Relaxed surfaces of BNi10Pd6 (Im-3m)

Miller indices refer to the conventional cell with roughly a = 7.4 Å. A slab's termination, or an adsorbate's site, needn't be the most stable one. Unless it was free, the lattice is the bulk crystal's, which may come from another functional.

A (111) slab (4 B, 40 Ni and 24 Pd atoms, net moment 34.6 μB), relaxed in r2SCAN with the first 34 atoms held:
68
Lattice="10.4866 0 0 -5.2433 9.189 0 0 0 21.8018" pbc="T T F"
B 5.243 9.181 5.973
Pd -1.338 3.79 6.922
Pd 1.338 3.79 6.922
Pd -2.633 6.104 6.924
Pd 2.633 6.104 6.924
Pd -1.326 8.438 6.914
Pd 1.326 8.438 6.914
Ni 0 1.501 7.008
Ni 2.641 1.521 7.011
Ni 7.846 1.521 7.011
Ni 5.243 6.073 7.031
Ni -3.955 8.4 7.022
Ni 3.955 8.4 7.022
Ni 5.243 1.393 7.095
Ni 3.855 3.883 7.075
Ni 6.631 3.883 7.075
Ni 0 6.106 7.123
B 5.243 3.045 8.034
Ni 3.928 2.225 9.124
Ni 6.559 2.225 9.124
Pd 1.322 2.264 9.087
Pd 9.164 2.264 9.087
Ni 0 4.519 9.116
Ni 2.622 4.568 9.106
Ni 5.243 4.616 9.095
Ni 7.865 4.568 9.106
Pd -3.921 6.872 9.124
Ni -1.316 6.911 9.087
Ni 1.316 6.911 9.087
Pd 3.921 6.872 9.124
Pd -2.645 9.162 9.106
Ni 0 9.162 9.106
Pd 2.645 9.162 9.106
Ni 5.243 9.162 9.106
B 0 6.095 10.182
Ni 1.318 0.749 11.191
Pd 3.931 0.719 11.25
Pd 6.556 0.719 11.25
Ni 9.169 0.749 11.191
Pd 2.619 3.036 11.24
Ni 5.243 3.024 11.243
Pd 7.868 3.036 11.24
Pd 3.919 5.318 11.236
Pd 6.568 5.318 11.236
Ni 5.243 7.612 11.215
Ni 0 3.07 11.28
Ni -1.332 5.302 11.286
Ni 1.332 5.302 11.286
Ni -2.582 7.6 11.298
Ni 2.582 7.6 11.298
Ni 0 7.66 11.274
B 5.243 9.171 12.36
Ni 0 1.645 13.237
Ni 0 6.097 13.248
Ni 2.601 1.491 13.314
Ni 7.885 1.491 13.314
Ni 5.243 1.624 13.285
Ni 4.027 3.747 13.29
Ni 6.46 3.747 13.29
Ni 5.243 6.128 13.307
Ni -3.844 8.319 13.275
Ni 3.844 8.319 13.275
Pd -2.656 6.092 13.449
Pd 2.656 6.092 13.449
Pd -1.344 3.767 13.456
Pd 1.344 3.767 13.456
Pd -1.334 8.436 13.457
Pd 1.334 8.436 13.457

A (111) slab (4 B, 40 Ni and 24 Pd atoms, net moment 34.6 μB), relaxed in r2SCAN with the first 34 atoms held:
68
Lattice="10.4866 0 0 -5.2433 9.189 0 0 0 21.8018" pbc="T T F"
Pd -1.341 3.753 5.858
Pd 1.341 3.753 5.858
Pd -2.649 6.08 5.878
Pd 2.649 6.08 5.878
Pd -1.332 8.414 5.863
Pd 1.332 8.414 5.863
Ni 2.61 1.483 5.965
Ni 7.877 1.483 5.965
Ni 0 1.631 6.05
Ni 5.243 1.615 6
Ni 4.028 3.743 6
Ni 6.458 3.743 6
Ni 5.243 6.103 5.981
Ni -3.841 8.304 6.016
Ni 3.841 8.304 6.016
Ni 0 6.085 6.075
B 5.243 9.148 6.932
Pd 3.921 0.728 8.034
Pd 6.566 0.728 8.034
Ni -1.316 5.27 8.034
Ni 1.316 5.27 8.034
Ni 5.243 7.565 8.042
Ni 1.316 0.767 8.071
Ni 9.171 0.767 8.071
Ni 0 3.019 8.053
Pd 2.645 3.019 8.053
Ni 5.243 3.019 8.053
Pd 7.842 3.019 8.053
Pd 3.921 5.309 8.071
Pd 6.566 5.309 8.071
Ni -2.622 7.613 8.053
Ni 2.622 7.613 8.053
Ni 0 7.661 8.063
B 0 6.09 9.124
Ni 3.927 2.236 10.149
Ni 6.56 2.236 10.149
Ni 5.243 9.15 10.134
Pd 1.315 2.277 10.197
Pd 9.172 2.277 10.197
Ni 0 4.521 10.214
Ni -2.58 4.576 10.246
Ni 2.58 4.576 10.246
Ni 5.243 4.567 10.156
Ni -1.336 6.88 10.222
Ni 1.336 6.88 10.222
Pd 3.92 6.851 10.195
Pd 6.566 6.851 10.195
Pd -2.642 9.143 10.177
Ni 0 9.113 10.225
Pd 2.642 9.143 10.177
B 5.243 3.008 11.313
Ni 5.243 1.358 12.206
Ni 3.85 3.877 12.218
Ni 6.636 3.877 12.218
Ni 0 6.094 12.19
Ni 0 1.484 12.268
Ni 2.649 1.512 12.264
Ni 7.838 1.512 12.264
Ni 5.243 6.052 12.271
Ni -3.957 8.397 12.263
Ni 3.957 8.397 12.263
Pd -1.336 3.771 12.399
Pd 1.336 3.771 12.399
Pd -2.639 6.095 12.409
Pd 2.639 6.095 12.409
Pd -1.332 8.419 12.386
Pd 1.332 8.419 12.386
B 5.243 9.174 13.316

A (111) slab with H2O added as an adsorbate (4 B, 2 H, 40 Ni, 1 O and 24 Pd atoms, net moment 34.6 μB), relaxed in r2SCAN with the first 34 atoms held:
71
Lattice="10.4866 0 0 -5.2433 9.189 0 0 0 21.8018" pbc="T T F"
Pd -1.341 3.753 5.858
Pd 1.341 3.753 5.858
Pd -2.649 6.08 5.878
Pd 2.649 6.08 5.878
Pd -1.332 8.414 5.863
Pd 1.332 8.414 5.863
Ni 2.61 1.483 5.965
Ni 7.877 1.483 5.965
Ni 0 1.631 6.05
Ni 5.243 1.615 6
Ni 4.028 3.743 6
Ni 6.458 3.743 6
Ni 5.243 6.103 5.981
Ni -3.841 8.304 6.016
Ni 3.841 8.304 6.016
Ni 0 6.085 6.075
B 5.243 9.148 6.932
Pd 3.921 0.728 8.034
Pd 6.566 0.728 8.034
Ni -1.316 5.27 8.034
Ni 1.316 5.27 8.034
Ni 5.243 7.565 8.042
Ni 1.316 0.767 8.071
Ni 9.171 0.767 8.071
Ni 0 3.019 8.053
Pd 2.645 3.019 8.053
Ni 5.243 3.019 8.053
Pd 7.842 3.019 8.053
Pd 3.921 5.309 8.071
Pd 6.566 5.309 8.071
Ni -2.622 7.613 8.053
Ni 2.622 7.613 8.053
Ni 0 7.661 8.063
B 0 6.09 9.124
Ni 6.559 2.244 10.147
Ni 5.247 9.152 10.132
Ni 3.926 2.238 10.16
Pd 1.326 2.277 10.214
Pd 9.178 2.274 10.192
Ni -0.006 4.519 10.208
Ni -2.581 4.576 10.241
Ni 2.569 4.584 10.231
Ni 5.248 4.567 10.153
Pd 3.916 6.847 10.19
Ni -1.345 6.878 10.208
Ni 1.335 6.881 10.222
Pd 6.564 6.86 10.189
Ni 0.002 9.101 10.204
Pd 2.64 9.145 10.171
Pd -2.641 9.155 10.192
B 5.238 3.009 11.324
Ni 5.279 1.329 12.155
Ni 3.849 3.925 12.185
Ni 6.632 3.883 12.214
Ni -0.006 6.095 12.188
Ni -0.019 1.474 12.263
Ni 2.672 1.531 12.335
Ni 7.845 1.509 12.258
Ni 5.244 6.065 12.267
Ni -3.974 8.387 12.261
Ni 3.944 8.39 12.257
Pd -1.344 3.768 12.396
Pd 1.32 3.813 12.379
Pd -2.643 6.096 12.404
Pd 2.639 6.112 12.417
Pd -1.308 8.39 12.364
Pd 1.342 8.414 12.393
B 5.216 9.162 13.317
O 2.689 1.538 14.407
H 1.829 1.11 14.565
H 3.354 0.889 14.679

A (111) slab with H2O added as an adsorbate (4 B, 2 H, 40 Ni, 1 O and 24 Pd atoms, net moment 34.5 μB), relaxed in r2SCAN with the first 34 atoms held:
71
Lattice="10.4866 0 0 -5.2433 9.189 0 0 0 21.8018" pbc="T T F"
B 5.243 9.181 5.973
Pd -1.338 3.79 6.922
Pd 1.338 3.79 6.922
Pd -2.633 6.104 6.924
Pd 2.633 6.104 6.924
Pd -1.326 8.438 6.914
Pd 1.326 8.438 6.914
Ni 0 1.501 7.008
Ni 2.641 1.521 7.011
Ni 7.846 1.521 7.011
Ni 5.243 6.073 7.031
Ni -3.955 8.4 7.022
Ni 3.955 8.4 7.022
Ni 5.243 1.393 7.095
Ni 3.855 3.883 7.075
Ni 6.631 3.883 7.075
Ni 0 6.106 7.123
B 5.243 3.045 8.034
Ni 3.928 2.225 9.124
Ni 6.559 2.225 9.124
Pd 1.322 2.264 9.087
Pd 9.164 2.264 9.087
Ni 0 4.519 9.116
Ni 2.622 4.568 9.106
Ni 5.243 4.616 9.095
Ni 7.865 4.568 9.106
Pd -3.921 6.872 9.124
Ni -1.316 6.911 9.087
Ni 1.316 6.911 9.087
Pd 3.921 6.872 9.124
Pd -2.645 9.162 9.106
Ni 0 9.162 9.106
Pd 2.645 9.162 9.106
Ni 5.243 9.162 9.106
B -0.005 6.092 10.18
Pd 6.552 0.714 11.24
Ni 9.172 0.744 11.187
Ni 1.326 0.754 11.213
Pd 7.863 3.033 11.24
Pd 3.91 5.316 11.227
Pd 6.563 5.316 11.233
Ni 5.232 7.614 11.212
Pd 3.924 0.716 11.264
Pd 2.613 3.025 11.263
Ni 5.233 3.021 11.251
Ni -0.005 3.082 11.262
Ni -1.334 5.3 11.288
Ni 1.333 5.304 11.279
Ni -2.573 7.588 11.276
Ni 2.582 7.601 11.29
Ni 0.007 7.66 11.264
B -5.234 9.173 12.372
Ni -0.025 1.67 13.202
Ni 0 6.1 13.247
Ni -3.831 8.272 13.225
Ni 7.884 1.491 13.309
Ni 5.279 1.64 13.257
Ni 4.059 3.775 13.261
Ni 6.478 3.758 13.307
Ni 5.242 6.125 13.301
Ni 3.845 8.326 13.269
Ni 2.631 1.517 13.406
Pd 1.318 3.802 13.441
Pd 2.66 6.101 13.444
Pd -1.319 8.392 13.437
Pd -1.355 3.77 13.462
Pd -2.658 6.075 13.456
Pd 1.337 8.441 13.456
O 2.56 1.41 15.487
H 2.84 0.499 15.668
H 3.279 1.973 15.806

A (111) slab with H2O added as an adsorbate (4 B, 2 H, 40 Ni, 1 O and 24 Pd atoms, net moment 33.9 μB), relaxed in r2SCAN with the first 34 atoms held:
71
Lattice="10.4866 0 0 -5.2433 9.189 0 0 0 21.8018" pbc="T T F"
Pd -1.341 3.753 5.858
Pd 1.341 3.753 5.858
Pd -2.649 6.08 5.878
Pd 2.649 6.08 5.878
Pd -1.332 8.414 5.863
Pd 1.332 8.414 5.863
Ni 2.61 1.483 5.965
Ni 7.877 1.483 5.965
Ni 0 1.631 6.05
Ni 5.243 1.615 6
Ni 4.028 3.743 6
Ni 6.458 3.743 6
Ni 5.243 6.103 5.981
Ni -3.841 8.304 6.016
Ni 3.841 8.304 6.016
Ni 0 6.085 6.075
B 5.243 9.148 6.932
Pd 3.921 0.728 8.034
Pd 6.566 0.728 8.034
Ni -1.316 5.27 8.034
Ni 1.316 5.27 8.034
Ni 5.243 7.565 8.042
Ni 1.316 0.767 8.071
Ni 9.171 0.767 8.071
Ni 0 3.019 8.053
Pd 2.645 3.019 8.053
Ni 5.243 3.019 8.053
Pd 7.842 3.019 8.053
Pd 3.921 5.309 8.071
Pd 6.566 5.309 8.071
Ni -2.622 7.613 8.053
Ni 2.622 7.613 8.053
Ni 0 7.661 8.063
B 0 6.09 9.124
Ni 3.953 2.258 10.146
Ni 6.517 2.261 10.091
Pd -1.319 2.322 10.198
Pd 1.334 2.28 10.201
Ni 0.018 4.539 10.234
Ni 5.242 4.538 10.155
Ni -2.577 4.606 10.242
Ni 2.591 4.571 10.241
Pd 3.92 6.838 10.18
Ni -1.339 6.881 10.223
Ni 1.326 6.858 10.247
Pd 6.561 6.867 10.205
Pd -2.631 9.147 10.2
Ni -0.022 9.099 10.229
Pd 2.572 9.124 10.181
Ni 5.239 9.155 10.222
B 5.306 2.975 11.376
B 9.096 0.766 11.584
Ni 5.164 1.305 12.203
Ni 2.702 1.544 12.249
Ni 7.547 1.698 12.234
Ni 3.879 3.852 12.222
Ni 6.641 3.972 12.22
Ni 5.242 6 12.248
Ni 0.014 6.09 12.219
Ni 0.208 1.484 12.331
Ni 4.069 8.208 12.313
Pd -1.317 3.81 12.417
Pd 1.356 3.771 12.414
Pd -2.635 6.115 12.416
Pd 2.664 6.076 12.415
Ni -3.97 8.429 12.384
Pd -1.331 8.391 12.408
Pd 1.327 8.392 12.423
O -3.969 8.402 14.495
H -3.855 7.462 14.699
H -3.125 8.816 14.726

A (111) slab with NH3 added as an adsorbate (4 B, 3 H, 1 N, 40 Ni and 24 Pd atoms, net moment 34.8 μB), relaxed in r2SCAN with the first 34 atoms held:
72
Lattice="10.4866 0 0 -5.2433 9.189 0 0 0 21.8018" pbc="T T F"
Pd -1.341 3.753 5.858
Pd 1.341 3.753 5.858
Pd -2.649 6.08 5.878
Pd 2.649 6.08 5.878
Pd -1.332 8.414 5.863
Pd 1.332 8.414 5.863
Ni 2.61 1.483 5.965
Ni 7.877 1.483 5.965
Ni 0 1.631 6.05
Ni 5.243 1.615 6
Ni 4.028 3.743 6
Ni 6.458 3.743 6
Ni 5.243 6.103 5.981
Ni -3.841 8.304 6.016
Ni 3.841 8.304 6.016
Ni 0 6.085 6.075
B 5.243 9.148 6.932
Pd 3.921 0.728 8.034
Pd 6.566 0.728 8.034
Ni -1.316 5.27 8.034
Ni 1.316 5.27 8.034
Ni 5.243 7.565 8.042
Ni 1.316 0.767 8.071
Ni 9.171 0.767 8.071
Ni 0 3.019 8.053
Pd 2.645 3.019 8.053
Ni 5.243 3.019 8.053
Pd 7.842 3.019 8.053
Pd 3.921 5.309 8.071
Pd 6.566 5.309 8.071
Ni -2.622 7.613 8.053
Ni 2.622 7.613 8.053
Ni 0 7.661 8.063
B 0 6.09 9.124
Ni 5.243 9.146 10.113
Ni 3.928 2.235 10.151
Ni 6.559 2.235 10.151
Pd 1.316 2.276 10.2
Pd 9.17 2.276 10.2
Ni 0 4.521 10.215
Ni -2.578 4.575 10.249
Ni 2.578 4.575 10.249
Ni 5.243 4.563 10.157
Pd 3.918 6.846 10.198
Pd 6.569 6.846 10.198
Ni -1.336 6.878 10.225
Ni 1.336 6.878 10.225
Pd -2.638 9.14 10.173
Ni 0 9.111 10.229
Pd 2.638 9.14 10.173
B 5.243 3.008 11.318
Ni 5.243 1.354 12.206
Ni 3.848 3.875 12.22
Ni 6.638 3.875 12.22
Ni 0 6.091 12.192
Ni -4.001 8.424 12.25
Ni 4.001 8.424 12.25
Ni 0 1.418 12.251
Ni 2.644 1.509 12.261
Ni 7.843 1.509 12.261
Ni 5.243 6.055 12.272
Pd -1.332 3.76 12.403
Pd 1.332 3.76 12.403
Pd -2.646 6.097 12.414
Pd 2.646 6.097 12.414
Pd -1.34 8.418 12.389
Pd 1.34 8.418 12.389
B 5.243 9.164 13.484
N 5.243 9.166 15.066
H 0.828 0.458 15.415
H 9.658 0.458 15.415
H 5.243 8.212 15.422

A (111) slab with NH3 added as an adsorbate (4 B, 3 H, 1 N, 40 Ni and 24 Pd atoms, net moment 34 μB), relaxed in r2SCAN with the first 34 atoms held:
72
Lattice="10.4866 0 0 -5.2433 9.189 0 0 0 21.8018" pbc="T T F"
Pd -1.341 3.753 5.858
Pd 1.341 3.753 5.858
Pd -2.649 6.08 5.878
Pd 2.649 6.08 5.878
Pd -1.332 8.414 5.863
Pd 1.332 8.414 5.863
Ni 2.61 1.483 5.965
Ni 7.877 1.483 5.965
Ni 0 1.631 6.05
Ni 5.243 1.615 6
Ni 4.028 3.743 6
Ni 6.458 3.743 6
Ni 5.243 6.103 5.981
Ni -3.841 8.304 6.016
Ni 3.841 8.304 6.016
Ni 0 6.085 6.075
B 5.243 9.148 6.932
Pd 3.921 0.728 8.034
Pd 6.566 0.728 8.034
Ni -1.316 5.27 8.034
Ni 1.316 5.27 8.034
Ni 5.243 7.565 8.042
Ni 1.316 0.767 8.071
Ni 9.171 0.767 8.071
Ni 0 3.019 8.053
Pd 2.645 3.019 8.053
Ni 5.243 3.019 8.053
Pd 7.842 3.019 8.053
Pd 3.921 5.309 8.071
Pd 6.566 5.309 8.071
Ni -2.622 7.613 8.053
Ni 2.622 7.613 8.053
Ni 0 7.661 8.063
B 0 6.09 9.124
Ni 6.463 2.284 10.015
Pd 1.312 2.312 10.176
Ni 3.946 2.281 10.172
Pd 9.133 2.302 10.236
Ni -0.026 4.543 10.243
Ni 5.236 4.536 10.176
Ni 2.563 4.587 10.244
Pd 3.895 6.837 10.161
Ni -1.345 6.892 10.205
Pd 6.55 6.882 10.209
Ni -0.027 9.13 10.241
Pd -2.64 9.168 10.22
Pd 2.58 9.152 10.201
Ni 5.237 9.162 10.213
Ni -2.607 4.602 10.257
Ni 1.304 6.896 10.253
B 5.374 2.953 11.435
B 8.796 0.903 11.823
Ni 0.132 1.39 12.228
Ni 7.246 1.891 12.221
Ni 3.872 3.86 12.204
Ni 0.015 6.096 12.212
Ni 5.21 6.07 12.244
Ni 4.12 8.305 12.224
Ni 4.996 1.313 12.251
Ni 2.62 1.529 12.256
Ni 6.56 4.127 12.281
Pd -1.38 3.772 12.443
Pd 1.326 3.772 12.401
Pd -2.606 6.134 12.401
Pd 2.648 6.115 12.406
Pd -1.308 8.353 12.398
Ni -3.948 8.425 12.452
Pd 1.364 8.506 12.452
N -4.016 8.431 14.473
H -4.019 7.479 14.824
H -4.845 8.901 14.825
H -3.2 8.904 14.848
